Relaxed point defects in Ni13Pt2 (P-1)

Each is one defect in a periodic cell, named by the atoms that it adds and removes. Nearby atoms may have rearranged, and its site needn't be the most stable one. Unless it was free, the lattice is the bulk crystal's, which may come from another functional.

One interstitial H atom (HNi39Pt6, net moment 30.7 μB), relaxed in r2SCAN with the lattice free:
46
Lattice="-1.4229 4.7345 -6.1762 4.4349 6.5832 0.0044 7.1459 -1.8389 -6.1835" pbc="T T T"
Ni 7.255 6.645 -10.861
Ni 6.492 4.302 -10.482
Pt 5.717 1.989 -10.033
Ni 5.074 6.125 -9.705
Ni 9.41 6.127 -9.707
Ni 8.006 8.061 -8.855
H 3.729 3.045 -8.493
Pt 2.937 5.649 -8.519
Pt 7.277 5.624 -8.53
Ni 2.13 3.337 -8.064
Ni 6.497 3.317 -8.068
Ni 5.732 0.977 -7.688
Ni 5.815 7.563 -7.684
Ni 0.745 5.18 -7.31
Ni 5.088 5.195 -7.307
Ni 9.418 5.186 -7.313
Ni 8.664 2.855 -6.972
Ni 4.422 9.433 -6.964
Ni 4.349 2.853 -6.948
Ni 7.915 0.518 -6.548
Ni 3.679 7.102 -6.541
Ni 8.015 7.094 -6.541
Ni 2.915 4.746 -6.178
Ni 7.249 4.738 -6.187
Ni 2.152 2.37 -5.82
Ni 6.491 2.373 -5.821
Ni 2.248 8.952 -5.817
Ni 5.735 0.039 -5.403
Ni 1.501 6.618 -5.395
Ni 5.837 6.619 -5.395
Ni 0.75 4.286 -5.059
Ni 5.08 4.293 -5.06
Ni 9.416 4.29 -5.07
Ni 4.348 1.905 -4.678
Ni 4.45 8.483 -4.681
Ni 3.681 6.145 -4.297
Ni 8.008 6.155 -4.303
Pt 2.889 3.84 -3.843
Pt 7.212 3.847 -3.848
Ni 2.162 1.388 -3.53
Ni 0.763 3.341 -2.66
Ni 5.091 3.352 -2.659
Pt 4.467 7.47 -2.347
Ni 3.67 5.169 -1.888
Ni 2.905 2.833 -1.503
Ni 4.438 6.582 -0.004

One interstitial B atom (BNi65Pt10, net moment 51 μB), relaxed in r2SCAN with the lattice free:
76
Lattice="-7.1477 1.8584 6.2339 -5.732 4.6971 -6.1693 -1.5936 -8.406 -6.2346" pbc="T T T"
Ni -6.559 -2.292 -10.528
Ni -5.161 -5.042 -8.919
Pt -5.811 -0.968 -8.551
Ni -6.612 -3.267 -8.109
Ni -7.282 0.955 -7.698
Ni -8 -1.415 -7.374
Ni -8.766 -3.723 -7.007
Ni -4.434 -3.722 -7.015
Ni -5.174 -6.046 -6.615
Ni -5.096 0.504 -6.562
Ni -9.421 0.473 -6.541
Ni -10.167 -1.851 -6.258
Ni -5.852 -1.855 -6.219
Ni -6.613 -4.217 -5.868
Ni -6.538 2.338 -5.823
Ni -3.014 -6.551 -5.463
Ni -7.321 0.017 -5.404
Ni -11.489 -0.023 -5.336
Ni -12.356 -2.3 -5.078
Ni -8.012 -2.271 -5.101
Ni -3.685 -2.294 -5.083
Ni -7.938 4.241 -5.063
B -9.318 -0.596 -4.783
Ni -4.406 -4.696 -4.746
Ni -8.772 -4.614 -4.701
Ni -8.702 1.827 -4.676
Ni -4.338 1.9 -4.697
Ni -5.187 -7.005 -4.361
Ni -5.102 -0.447 -4.317
Pt -5.849 -2.802 -3.888
Pt -10.187 -2.417 -3.847
Pt -10.117 3.795 -3.833
Pt -5.798 3.824 -3.84
Ni -6.618 -5.197 -3.567
Ni -2.272 -5.191 -3.572
Ni -10.824 1.338 -3.512
Ni -6.533 1.396 -3.522
Ni -7.32 -0.926 -3.116
Ni -8.022 -3.23 -2.662
Ni -3.676 -3.226 -2.693
Ni -7.927 3.35 -2.658
Ni -12.236 3.337 -2.627
Pt -4.415 -5.669 -2.411
Pt -8.746 -5.64 -2.362
Pt -4.299 0.902 -2.37
Pt -8.693 0.944 -2.305
Ni -5.1 -1.416 -1.91
Ni -9.362 5.141 -1.886
Ni -9.42 -1.37 -1.779
Ni -5.857 -3.755 -1.505
Ni -10.186 -3.699 -1.536
Ni -5.772 2.818 -1.509
Ni -10.125 2.857 -1.46
Ni -6.6 -6.104 -1.16
Ni -2.184 0.448 -1.147
Ni -10.832 0.476 -1.077
Ni -6.51 0.453 -1.13
Ni -7.254 -1.881 -0.756
Ni -2.948 -1.881 -0.805
Ni -11.513 4.702 -0.743
Ni -7.988 -4.198 -0.362
Ni -7.918 2.378 -0.337
Ni -4.357 0.006 -0.015
Ni -0.03 0.003 -0.02
Ni -8.669 0.038 0.052
Ni -9.424 -2.355 0.398
Ni -5.118 -2.352 0.354
Ni -9.332 4.249 0.405
Ni -10.088 1.914 0.836
Ni -5.771 1.884 0.785
Ni -6.518 -0.431 1.131
Ni -7.224 -2.823 1.511
Ni -7.918 1.442 1.928
Pt -8.691 -0.876 2.368
Ni -9.318 3.336 2.683
Ni -7.941 0.446 4.332

One interstitial O atom (Ni65OPt10, net moment 53.1 μB), relaxed in r2SCAN with the lattice free:
76
Lattice="-7.1606 1.8513 6.2054 -5.7623 4.7332 -6.1803 -1.6148 -8.4374 -6.2081" pbc="T T T"
Ni -6.612 -2.288 -10.498
Ni -5.193 -5.088 -8.866
Pt -5.834 -0.965 -8.542
Ni -6.628 -3.282 -8.087
Ni -7.303 0.974 -7.699
Ni -8.027 -1.414 -7.334
Ni -8.767 -3.743 -6.978
Ni -4.445 -3.729 -6.993
Ni -5.187 -6.069 -6.567
Ni -9.435 0.51 -6.56
Ni -5.089 0.5 -6.55
Ni -10.196 -1.858 -6.197
Ni -5.86 -1.855 -6.204
Ni -6.613 -4.215 -5.838
Ni -6.521 2.361 -5.823
Ni -3.027 -6.541 -5.422
Ni -11.607 0.029 -5.4
Ni -7.27 0.022 -5.412
Ni -8.026 -2.299 -5.074
Ni -3.697 -2.292 -5.087
Ni -7.915 4.288 -5.065
Ni -12.356 -2.289 -5.047
Ni -8.755 -4.682 -4.699
Ni -4.427 -4.679 -4.699
Ni -8.654 1.882 -4.699
Ni -4.322 1.897 -4.679
Ni -5.177 -7.029 -4.321
Ni -9.428 -0.445 -4.31
Ni -5.086 -0.438 -4.308
Pt -5.883 -2.737 -3.854
Pt -10.066 3.796 -3.869
Pt -10.216 -2.745 -3.846
Pt -5.769 3.833 -3.846
Ni -6.612 -5.192 -3.545
Ni -2.272 -5.198 -3.544
Ni -10.85 1.363 -3.525
Ni -6.509 1.379 -3.537
Ni -8.011 -3.219 -2.669
Ni -3.682 -3.226 -2.669
Ni -12.251 3.274 -2.701
Ni -7.894 3.337 -2.656
Pt -4.41 -5.688 -2.367
Pt -8.641 0.885 -2.355
Pt -8.771 -5.615 -2.338
Pt -4.316 0.892 -2.342
Ni -9.445 -1.409 -1.889
Ni -5.107 -1.414 -1.889
Ni -9.282 5.155 -1.878
Ni -5.865 -3.75 -1.516
Ni -10.218 -3.736 -1.502
Ni -10.072 2.809 -1.496
Ni -5.761 2.825 -1.502
Ni -6.592 -6.097 -1.119
Ni -6.504 0.45 -1.131
Ni -10.845 0.45 -1.131
Ni -2.183 0.462 -1.119
Ni -7.263 -1.877 -0.79
Ni -2.938 -1.884 -0.783
Ni -11.438 4.715 -0.697
Ni -8.006 -4.202 -0.359
Ni -7.901 2.36 -0.359
Ni -8.775 -6.554 0.008
Ni -8.677 0.008 -0.008
Ni -4.34 0.008 -0.002
Ni -9.447 -2.357 0.356
Ni -5.118 -2.377 0.36
Ni -9.321 4.21 0.387
Ni -10.095 1.887 0.792
Ni -5.75 1.888 0.782
Ni -6.506 -0.46 1.098
Ni -7.255 -2.839 1.5
Ni -7.937 1.429 1.878
Pt -8.733 -0.897 2.321
Ni -9.347 3.238 2.674
O -6.238 0.335 3.753
Ni -8.016 0.476 4.308

One interstitial N atom (NNi65Pt10, net moment 50 μB), relaxed in r2SCAN with the lattice free:
76
Lattice="-7.1628 1.8395 6.2091 -5.7587 4.718 -6.1821 -1.6324 -8.4396 -6.215" pbc="T T T"
Ni -6.661 -2.312 -10.502
Ni -5.215 -5.108 -8.874
Pt -5.862 -0.983 -8.547
Ni -6.642 -3.295 -8.099
Ni -7.279 0.968 -7.701
Ni -8.039 -1.446 -7.339
Ni -8.792 -3.775 -6.993
Ni -4.459 -3.752 -6.997
Ni -5.208 -6.083 -6.582
Ni -9.406 0.473 -6.619
Ni -5.079 0.492 -6.569
Ni -10.211 -1.923 -6.211
Ni -5.857 -1.88 -6.213
Ni -6.636 -4.238 -5.849
Ni -6.515 2.351 -5.837
Ni -3.049 -6.551 -5.432
Ni -11.697 -0.031 -5.426
Ni -7.212 -0.008 -5.425
Ni -12.393 -2.351 -5.071
Ni -8.035 -2.344 -5.095
Ni -3.699 -2.314 -5.076
Ni -7.929 4.276 -5.057
N -10.182 0.904 -5.017
Ni -8.778 -4.707 -4.698
Ni -4.445 -4.688 -4.706
Ni -8.624 1.914 -4.671
Ni -4.326 1.88 -4.689
Ni -5.194 -7.013 -4.34
Ni -5.074 -0.457 -4.312
Ni -9.352 -0.529 -4.243
Pt -10.248 -2.789 -3.852
Pt -5.902 -2.754 -3.869
Pt -5.792 3.81 -3.842
Pt -10.138 3.882 -3.809
Ni -6.63 -5.212 -3.549
Ni -2.3 -5.197 -3.543
Ni -6.507 1.353 -3.525
Ni -10.881 1.409 -3.419
Ni -8.042 -3.242 -2.683
Ni -3.699 -3.24 -2.685
Ni -7.921 3.324 -2.654
Ni -12.273 3.328 -2.647
Pt -8.76 -5.701 -2.359
Pt -4.432 -5.709 -2.368
Pt -8.618 0.869 -2.286
Pt -4.302 0.871 -2.348
Ni -9.459 -1.436 -1.877
Ni -5.119 -1.424 -1.916
Ni -9.334 5.144 -1.858
Ni -5.919 -3.775 -1.559
Ni -10.227 -3.773 -1.51
Ni -10.1 2.813 -1.485
Ni -5.765 2.802 -1.504
Ni -6.625 -6.17 -1.152
Ni -10.854 0.421 -1.108
Ni -6.489 0.423 -1.102
Ni -2.158 0.451 -1.13
Ni -2.905 -1.849 -0.853
Ni -7.286 -1.899 -0.797
Ni -11.503 4.67 -0.773
Ni -8.052 -4.227 -0.381
Ni -7.903 2.345 -0.341
Ni -8.79 -6.599 -0.011
Ni -8.684 -0.026 0.022
Ni -4.331 -0.001 0.005
Ni -5.137 -2.316 0.329
Ni -9.471 -2.377 0.364
Ni -9.344 4.187 0.381
Ni -10.09 1.857 0.801
Ni -5.75 1.87 0.798
Ni -6.521 -0.454 1.148
Ni -7.323 -2.834 1.505
Ni -7.909 1.398 1.904
Pt -8.727 -0.894 2.365
Ni -9.338 3.213 2.677
Ni -7.913 0.435 4.306

One interstitial C atom (CNi65Pt10, net moment 49.4 μB), relaxed in r2SCAN with the lattice free:
76
Lattice="-7.1631 1.8294 6.2002 -5.7547 4.7069 -6.1725 -1.6457 -8.44 -6.2074" pbc="T T T"
Ni -6.672 -2.346 -10.453
Ni -5.228 -5.102 -8.866
Pt -5.827 -1.004 -8.521
Ni -6.655 -3.299 -8.081
Ni -7.279 0.942 -7.69
Ni -8.032 -1.443 -7.323
Ni -8.807 -3.771 -6.986
Ni -4.475 -3.752 -6.986
Ni -5.218 -6.085 -6.566
Ni -5.088 0.484 -6.552
Ni -9.397 0.451 -6.549
Ni -10.213 -1.9 -6.203
Ni -5.869 -1.877 -6.192
Ni -5.76 4.69 -6.174
Ni -6.649 -4.237 -5.832
Ni -6.52 2.332 -5.818
Ni -3.071 -6.566 -5.404
Ni -7.263 -0.002 -5.398
Ni -11.596 -0.09 -5.306
Ni -12.417 -2.367 -5.072
Ni -8.053 -2.334 -5.075
Ni -3.706 -2.31 -5.061
Ni -7.934 4.242 -5.052
Ni -8.799 -4.704 -4.695
Ni -4.458 -4.696 -4.694
Ni -8.654 1.86 -4.667
Ni -4.327 1.88 -4.686
Ni -5.225 -7.047 -4.323
Ni -9.401 -0.475 -4.29
Ni -5.083 -0.454 -4.303
Pt -10.271 -2.758 -3.859
Pt -5.911 -2.749 -3.863
Pt -10.129 3.801 -3.818
Pt -5.797 3.8 -3.827
Ni -6.638 -5.224 -3.545
Ni -2.292 -5.201 -3.541
Ni -10.832 1.343 -3.466
Ni -6.51 1.349 -3.518
Ni -8.069 -3.267 -2.718
Ni -3.691 -3.259 -2.671
Ni -12.262 3.3 -2.639
Ni -7.921 3.297 -2.647
Pt -8.771 -5.725 -2.366
Pt -4.41 -5.741 -2.375
Pt -8.63 0.835 -2.325
Pt -4.295 0.887 -2.349
Ni -9.5 -1.449 -1.894
Ni -5.065 -1.407 -1.931
Ni -9.334 5.116 -1.873
Ni -5.846 -3.824 -1.585
Ni -10.247 -3.783 -1.517
Ni -10.102 2.78 -1.489
Ni -5.765 2.807 -1.491
Ni -6.632 -6.21 -1.167
Ni -10.847 0.41 -1.109
Ni -6.483 0.444 -1.111
Ni -2.158 0.445 -1.125
Ni -7.304 -1.833 -0.878
Ni -2.912 -1.894 -0.808
Ni -11.503 4.643 -0.772
Ni -8.095 -4.287 -0.375
Ni -7.912 2.335 -0.352
C -6.573 -3.315 -0.006
Ni -8.687 -0.024 0.02
Ni -4.332 -0.004 -0.002
Ni -9.504 -2.375 0.365
Ni -5.05 -2.344 0.364
Ni -9.343 4.181 0.376
Ni -10.093 1.848 0.802
Ni -5.752 1.873 0.795
Ni -6.514 -0.421 1.155
Ni -7.3 -2.806 1.574
Ni -7.92 1.401 1.896
Pt -8.735 -0.889 2.363
Ni -9.334 3.219 2.671
Ni -7.921 0.416 4.312

One interstitial He atom (HeNi65Pt10, net moment 52.5 μB), relaxed in r2SCAN with the lattice free:
76
Lattice="-7.1518 1.849 6.2062 -5.7496 4.7399 -6.1781 -1.6047 -8.4314 -6.1981" pbc="T T T"
Ni -6.532 -2.268 -10.525
He -8.734 -2.744 -9.295
Ni -5.14 -5.063 -8.866
Pt -5.803 -0.939 -8.554
Ni -6.545 -3.255 -8.079
Ni -7.245 1.007 -7.707
Ni -7.98 -1.355 -7.297
Ni -4.393 -3.711 -6.983
Ni -8.732 -3.725 -6.94
Ni -5.146 -6.041 -6.573
Ni -5.053 0.532 -6.57
Ni -9.38 0.555 -6.549
Ni -10.142 -1.823 -6.198
Ni -5.817 -1.827 -6.203
Ni -6.577 -4.19 -5.835
Ni -6.488 2.385 -5.839
Ni -2.992 -6.505 -5.47
Ni -11.549 0.07 -5.41
Ni -7.226 0.062 -5.405
Ni -12.303 -2.272 -5.071
Ni -7.981 -2.269 -5.064
Ni -3.65 -2.271 -5.08
Ni -7.888 4.294 -5.091
Ni -8.719 -4.658 -4.68
Ni -4.386 -4.657 -4.699
Ni -8.623 1.932 -4.681
Ni -4.276 1.9 -4.705
Ni -5.178 -6.976 -4.329
Ni -9.385 -0.41 -4.307
Ni -5.05 -0.418 -4.315
Pt -10.17 -2.717 -3.853
Pt -5.842 -2.717 -3.855
Pt -5.707 3.807 -3.872
Pt -10.066 3.879 -3.834
Ni -2.241 -5.136 -3.559
Ni -6.583 -5.168 -3.542
Ni -10.81 1.416 -3.525
Ni -6.478 1.394 -3.532
Ni -7.975 -3.206 -2.666
Ni -3.64 -3.194 -2.679
Ni -7.877 3.337 -2.651
Ni -12.209 3.373 -2.657
Pt -4.276 0.917 -2.355
Pt -8.704 -5.665 -2.349
Pt -4.411 -5.607 -2.338
Pt -8.612 0.906 -2.346
Ni -9.403 -1.39 -1.89
Ni -5.069 -1.382 -1.895
Ni -9.334 5.207 -1.864
Ni -10.156 -3.724 -1.523
Ni -5.843 -3.7 -1.505
Ni -10.064 2.855 -1.504
Ni -5.732 2.856 -1.512
Ni -6.572 -6.111 -1.132
Ni -10.805 0.468 -1.131
Ni -6.468 0.471 -1.13
Ni -2.138 0.469 -1.146
Ni -7.225 -1.851 -0.787
Ni -2.892 -1.862 -0.805
Ni -11.47 4.719 -0.773
Ni -7.968 -4.191 -0.37
Ni -7.874 2.384 -0.363
Ni -8.733 -6.56 -0.005
Ni -8.635 0.024 -0.002
Ni -4.302 0.026 -0.007
Ni -9.396 -2.335 0.359
Ni -5.065 -2.332 0.36
Ni -9.302 4.24 0.366
Ni -10.045 1.9 0.783
Ni -5.726 1.911 0.772
Ni -6.466 -0.419 1.127
Ni -7.206 -2.806 1.5
Ni -7.867 1.439 1.886
Pt -8.658 -0.856 2.342
Ni -9.296 3.255 2.662
Ni -7.885 0.459 4.303
